Relaxed structures from a DFT study of H2 adsorbed on Co(0001)

They can include metastable forms and reference structures, such as a clean host or a free molecule. Learned potentials proposed many of the starting structures, and made any amorphous part.

A slab (Co64H2, net moment 103.9 μB), relaxed in rev-vdW-DF2 with the first 32 atoms held:
66
Lattice="9.913 0 0 -4.9565 8.5849 0 0 0 22.5" pbc="T T F"
Co 0 1.431 6
Co 2.478 1.431 6
Co 4.957 1.431 6
Co 7.435 1.431 6
Co -1.239 3.577 6
Co 1.239 3.577 6
Co 3.717 3.577 6
Co 6.196 3.577 6
Co -2.478 5.723 6
Co 0 5.723 6
Co 2.478 5.723 6
Co 4.957 5.723 6
Co -3.717 7.87 6
Co -1.239 7.87 6
Co 1.239 7.87 6
Co 3.717 7.87 6
Co 1.239 0.715 8.001
Co 3.717 0.715 8.001
Co 6.196 0.715 8.001
Co 8.674 0.715 8.001
Co 0 2.862 8.001
Co 2.478 2.862 8.001
Co 4.957 2.862 8.001
Co 7.435 2.862 8.001
Co -1.239 5.008 8.001
Co 1.239 5.008 8.001
Co 3.717 5.008 8.001
Co 6.196 5.008 8.001
Co -2.478 7.154 8.001
Co 0 7.154 8.001
Co 2.478 7.154 8.001
Co 4.957 7.154 8.001
Co 0.011 1.425 10.041
Co 2.489 1.425 10.041
Co 4.967 1.425 10.041
Co 7.445 1.425 10.041
Co -1.229 3.571 10.041
Co 1.25 3.571 10.041
Co 3.728 3.571 10.041
Co 6.206 3.571 10.041
Co -2.468 5.717 10.041
Co 0.011 5.717 10.041
Co 2.489 5.717 10.041
Co 4.967 5.717 10.041
Co -3.707 7.863 10.041
Co -1.229 7.863 10.041
Co 1.25 7.863 10.041
Co 3.728 7.863 10.041
Co 1.247 0.711 11.983
Co 3.725 0.711 11.983
Co 6.204 0.711 11.983
Co 8.682 0.711 11.983
Co 0.008 2.857 11.982
Co 2.486 2.857 11.983
Co 4.964 2.857 11.983
Co 7.442 2.857 11.983
Co -1.231 5.003 11.982
Co 1.247 5.003 11.982
Co 3.725 5.003 11.983
Co 6.203 5.003 11.983
Co -2.47 7.15 11.983
Co 0.008 7.15 11.983
Co 2.486 7.15 11.983
Co 4.964 7.15 11.983
H -0.115 4.269 15.222
H -0.121 4.272 15.974

A slab (Co64H2, net moment 103.5 μB), relaxed in rev-vdW-DF2 with the first 32 atoms held:
66
Lattice="9.913 0 0 -4.9565 8.5849 0 0 0 22.5" pbc="T T F"
Co 0 1.431 6
Co 2.478 1.431 6
Co 4.957 1.431 6
Co 7.435 1.431 6
Co -1.239 3.577 6
Co 1.239 3.577 6
Co 3.717 3.577 6
Co 6.196 3.577 6
Co -2.478 5.723 6
Co 0 5.723 6
Co 2.478 5.723 6
Co 4.957 5.723 6
Co -3.717 7.87 6
Co -1.239 7.87 6
Co 1.239 7.87 6
Co 3.717 7.87 6
Co 1.239 0.715 8.001
Co 3.717 0.715 8.001
Co 6.196 0.715 8.001
Co 8.674 0.715 8.001
Co 0 2.862 8.001
Co 2.478 2.862 8.001
Co 4.957 2.862 8.001
Co 7.435 2.862 8.001
Co -1.239 5.008 8.001
Co 1.239 5.008 8.001
Co 3.717 5.008 8.001
Co 6.196 5.008 8.001
Co -2.478 7.154 8.001
Co 0 7.154 8.001
Co 2.478 7.154 8.001
Co 4.957 7.154 8.001
Co 0.011 1.424 10.033
Co 2.488 1.426 10.037
Co 4.965 1.425 10.037
Co 7.444 1.437 10.047
Co -1.24 3.566 10.047
Co 1.247 3.573 10.038
Co 3.728 3.574 10.04
Co -2.469 5.719 10.037
Co 0.007 5.717 10.041
Co 2.485 5.719 10.042
Co 4.964 5.716 10.04
Co -3.708 7.864 10.037
Co -1.231 7.865 10.037
Co 1.248 7.867 10.041
Co 3.725 7.864 10.039
Co 6.216 3.565 10.05
Co 1.247 0.711 11.977
Co 3.722 0.711 11.977
Co 6.197 0.705 11.979
Co 8.69 0.699 11.971
Co 0.023 2.856 11.97
Co 2.483 2.857 11.98
Co 4.943 2.859 11.971
Co -1.229 5.013 11.979
Co 1.245 5.005 11.982
Co 3.72 5.006 11.982
Co 6.191 5.021 11.972
Co 2.483 7.15 11.982
Co -2.472 7.152 11.977
Co 0.005 7.152 11.98
Co 4.963 7.153 11.98
Co 7.435 2.862 12.075
H 7.231 2.461 13.617
H 7.651 3.254 13.618

A slab (Co64H2, net moment 103.9 μB), relaxed in rev-vdW-DF2 with the first 32 atoms held:
66
Lattice="9.913 0 0 -4.9565 8.5849 0 0 0 22.5" pbc="T T F"
Co 0 1.431 6
Co 2.478 1.431 6
Co 4.957 1.431 6
Co 7.435 1.431 6
Co -1.239 3.577 6
Co 1.239 3.577 6
Co 3.717 3.577 6
Co 6.196 3.577 6
Co -2.478 5.723 6
Co 0 5.723 6
Co 2.478 5.723 6
Co 4.957 5.723 6
Co -3.717 7.87 6
Co -1.239 7.87 6
Co 1.239 7.87 6
Co 3.717 7.87 6
Co 1.239 0.715 8.001
Co 3.717 0.715 8.001
Co 6.196 0.715 8.001
Co 8.674 0.715 8.001
Co 0 2.862 8.001
Co 2.478 2.862 8.001
Co 4.957 2.862 8.001
Co 7.435 2.862 8.001
Co -1.239 5.008 8.001
Co 1.239 5.008 8.001
Co 3.717 5.008 8.001
Co 6.196 5.008 8.001
Co -2.478 7.154 8.001
Co 0 7.154 8.001
Co 2.478 7.154 8.001
Co 4.957 7.154 8.001
Co 0.01 1.425 10.041
Co 2.489 1.425 10.041
Co 4.967 1.425 10.041
Co 7.445 1.425 10.041
Co -1.229 3.571 10.041
Co 1.25 3.571 10.041
Co 3.728 3.571 10.041
Co 6.206 3.571 10.041
Co -2.468 5.717 10.041
Co 0.011 5.717 10.041
Co 2.489 5.717 10.041
Co 4.967 5.717 10.041
Co -3.707 7.863 10.041
Co -1.229 7.863 10.041
Co 1.25 7.863 10.041
Co 3.728 7.863 10.041
Co 1.247 0.711 11.983
Co 3.725 0.711 11.983
Co 6.203 0.711 11.983
Co 8.681 0.711 11.983
Co 0.008 2.857 11.983
Co 2.486 2.857 11.982
Co 4.964 2.857 11.983
Co 7.442 2.857 11.983
Co -1.232 5.003 11.983
Co 1.247 5.003 11.983
Co 3.725 5.003 11.983
Co 6.203 5.003 11.983
Co -2.471 7.15 11.983
Co 0.008 7.15 11.983
Co 2.486 7.15 11.983
Co 4.964 7.15 11.983
H 3.644 1.98 15.217
H 3.635 1.959 15.968

A slab (Co64H2, net moment 103.9 μB), relaxed in rev-vdW-DF2 with the first 32 atoms held:
66
Lattice="9.913 0 0 -4.9565 8.5849 0 0 0 22.5" pbc="T T F"
Co 0 1.431 6
Co 2.478 1.431 6
Co 4.957 1.431 6
Co 7.435 1.431 6
Co -1.239 3.577 6
Co 1.239 3.577 6
Co 3.717 3.577 6
Co 6.196 3.577 6
Co -2.478 5.723 6
Co 0 5.723 6
Co 2.478 5.723 6
Co 4.957 5.723 6
Co -3.717 7.87 6
Co -1.239 7.87 6
Co 1.239 7.87 6
Co 3.717 7.87 6
Co 1.239 0.715 8.001
Co 3.717 0.715 8.001
Co 6.196 0.715 8.001
Co 8.674 0.715 8.001
Co 0 2.862 8.001
Co 2.478 2.862 8.001
Co 4.957 2.862 8.001
Co 7.435 2.862 8.001
Co -1.239 5.008 8.001
Co 1.239 5.008 8.001
Co 3.717 5.008 8.001
Co 6.196 5.008 8.001
Co -2.478 7.154 8.001
Co 0 7.154 8.001
Co 2.478 7.154 8.001
Co 4.957 7.154 8.001
Co 0.01 1.425 10.041
Co 2.489 1.425 10.041
Co 4.967 1.425 10.041
Co 7.445 1.425 10.041
Co -1.229 3.571 10.041
Co 1.25 3.571 10.041
Co 3.728 3.571 10.041
Co 6.206 3.571 10.041
Co -2.468 5.717 10.041
Co 0.011 5.717 10.041
Co 2.489 5.717 10.041
Co 4.967 5.717 10.041
Co -3.707 7.864 10.041
Co -1.229 7.864 10.041
Co 1.25 7.864 10.041
Co 3.728 7.864 10.041
Co 1.247 0.711 11.983
Co 3.725 0.711 11.983
Co 6.203 0.711 11.983
Co 8.682 0.711 11.983
Co 0.008 2.857 11.983
Co 2.486 2.857 11.983
Co 4.964 2.857 11.983
Co 7.442 2.857 11.983
Co -1.232 5.003 11.982
Co 1.247 5.003 11.983
Co 3.725 5.003 11.983
Co 6.203 5.003 11.983
Co -2.471 7.15 11.983
Co 0.008 7.15 11.983
Co 2.486 7.15 11.983
Co 4.964 7.15 11.983
H -0.186 6.326 15.227
H -0.173 6.402 15.975

A slab (Co64H2, net moment 103.9 μB), relaxed in rev-vdW-DF2 with the first 32 atoms held:
66
Lattice="9.913 0 0 -4.9565 8.5849 0 0 0 22.5" pbc="T T F"
Co 0 1.431 6
Co 2.478 1.431 6
Co 4.957 1.431 6
Co 7.435 1.431 6
Co -1.239 3.577 6
Co 1.239 3.577 6
Co 3.717 3.577 6
Co 6.196 3.577 6
Co -2.478 5.723 6
Co 0 5.723 6
Co 2.478 5.723 6
Co 4.957 5.723 6
Co -3.717 7.87 6
Co -1.239 7.87 6
Co 1.239 7.87 6
Co 3.717 7.87 6
Co 1.239 0.715 8.001
Co 3.717 0.715 8.001
Co 6.196 0.715 8.001
Co 8.674 0.715 8.001
Co 0 2.862 8.001
Co 2.478 2.862 8.001
Co 4.957 2.862 8.001
Co 7.435 2.862 8.001
Co -1.239 5.008 8.001
Co 1.239 5.008 8.001
Co 3.717 5.008 8.001
Co 6.196 5.008 8.001
Co -2.478 7.154 8.001
Co 0 7.154 8.001
Co 2.478 7.154 8.001
Co 4.957 7.154 8.001
Co 0.011 1.425 10.041
Co 2.489 1.425 10.041
Co 4.967 1.425 10.041
Co 7.445 1.425 10.041
Co -1.228 3.571 10.041
Co 1.25 3.571 10.041
Co 3.728 3.571 10.041
Co 6.206 3.571 10.041
Co -2.468 5.717 10.041
Co 0.011 5.717 10.041
Co 2.489 5.717 10.041
Co 4.967 5.717 10.041
Co -3.707 7.863 10.041
Co -1.228 7.863 10.041
Co 1.25 7.863 10.041
Co 3.728 7.863 10.041
Co 1.247 0.711 11.983
Co 3.725 0.711 11.982
Co 6.204 0.711 11.983
Co 8.682 0.711 11.983
Co 0.008 2.857 11.983
Co 2.486 2.857 11.982
Co 4.964 2.857 11.982
Co 7.442 2.857 11.983
Co -1.231 5.003 11.983
Co 1.247 5.003 11.983
Co 3.725 5.003 11.983
Co 6.203 5.003 11.983
Co -2.47 7.15 11.983
Co 0.008 7.15 11.983
Co 2.486 7.15 11.983
Co 4.964 7.15 11.983
H 3.807 2.063 15.209
H 3.827 2.064 15.961
